Relaxed crystal structures

LaHfN3 (Pmmn), relaxed in r2SCAN:
{"group": "Pmmn", "origin": 2, "cell": {"a": 4.457, "b": 4.063, "c": 8.025}, "sites": [["La", "2a", 0.25, 0.25, 0.8604], ["Hf", "2a", 0.25, 0.25, 0.407], ["N", "2b", 0.25, 0.75, 0.4952], ["N", "4f", 0.0807, 0.25, 0.1611]]}

LaTaN3 (Pmmm), relaxed in r2SCAN:
{"group": "Pmmm", "cell": {"a": 4.025, "b": 4.185, "c": 8.058}, "sites": [["La", "1a", 0, 0, 0], ["La", "1c", 0, 0, 0.5], ["Ta", "2t", 0.5, 0.5, 0.2611], ["N", "2s", 0.5, 0, 0.2326], ["N", "2r", 0, 0.5, 0.1854], ["N", "2l", 0.3159, 0.5, 0.5]]}

LaTaN3 (Pbam), relaxed in r2SCAN:
{"group": "Pbam", "cell": {"a": 5.764, "b": 11.754, "c": 4.043}, "sites": [["La", "4g", 0.23, 0.1291, 0], ["Ta", "4h", 0.2198, 0.3659, 0.5], ["N", "4g", 0.2187, 0.8956, 0], ["N", "4h", 0.0182, 0.2306, 0.5], ["N", "4h", 0.0951, 0.5411, 0.5]]}

ThHfN3 (Pbam), relaxed in r2SCAN:
{"group": "Pbam", "cell": {"a": 5.994, "b": 11.909, "c": 4.007}, "sites": [["Th", "4g", 0.2188, 0.1166, 0], ["Hf", "4h", 0.2374, 0.3662, 0.5], ["N", "4g", 0.1796, 0.9123, 0], ["N", "4h", 0.0664, 0.2146, 0.5], ["N", "4h", 0.0872, 0.5446, 0.5]]}

YTaN3 (Pbam), relaxed in r2SCAN:
{"group": "Pbam", "cell": {"a": 5.877, "b": 11.754, "c": 3.753}, "sites": [["Y", "4g", 0.2059, 0.1131, 0], ["Ta", "4h", 0.2219, 0.3626, 0.5], ["N", "4g", 0.1866, 0.9104, 0], ["N", "4h", 0.0603, 0.2204, 0.5], ["N", "4h", 0.0793, 0.5491, 0.5]]}

ThSnN3 (Pbam), relaxed in r2SCAN:
{"group": "Pbam", "cell": {"a": 6.028, "b": 12.947, "c": 3.852}, "sites": [["Th", "4g", 0.2294, 0.1044, 0], ["Sn", "4h", 0.249, 0.3502, 0.5], ["N", "4g", 0.1718, 0.9197, 0], ["N", "4h", 0.0932, 0.2077, 0.5], ["N", "4h", 0.0514, 0.5508, 0.5]]}

HfZrN3 (Pbam), relaxed in r2SCAN:
{"group": "Pbam", "cell": {"a": 6.007, "b": 12.151, "c": 3.553}, "sites": [["Zr", "4g", 0.196, 0.0964, 0], ["Hf", "4h", 0.2358, 0.3551, 0.5], ["N", "4g", 0.1595, 0.9225, 0], ["N", "4h", 0.1036, 0.2, 0.5], ["N", "4h", 0.073, 0.5497, 0.5]]}

ThTiN3 (Pbam), relaxed in r2SCAN:
{"group": "Pbam", "cell": {"a": 5.591, "b": 11.305, "c": 4.005}, "sites": [["Th", "4g", 0.2328, 0.1277, 0], ["Ti", "4h", 0.2344, 0.3673, 0.5], ["N", "4g", 0.2057, 0.8998, 0], ["N", "4h", 0.0486, 0.2221, 0.5], ["N", "4h", 0.093, 0.5432, 0.5]]}

LuTaN3 (Pbam), relaxed in r2SCAN:
{"group": "Pbam", "cell": {"a": 5.901, "b": 11.789, "c": 3.649}, "sites": [["Lu", "4g", 0.2028, 0.1075, 0], ["Ta", "4h", 0.2249, 0.36, 0.5], ["N", "4g", 0.1775, 0.9136, 0], ["N", "4h", 0.0773, 0.2162, 0.5], ["N", "4h", 0.0731, 0.5517, 0.5]]}

LaHfN3 (Pmmn), relaxed in HSE06:
{"group": "Pmmn", "origin": 2, "cell": {"a": 4.471, "b": 4.035, "c": 8.033}, "sites": [["La", "2a", 0.25, 0.25, 0.8626], ["Hf", "2a", 0.25, 0.25, 0.4062], ["N", "2b", 0.25, 0.75, 0.4973], ["N", "4f", 0.0827, 0.25, 0.1602]]}
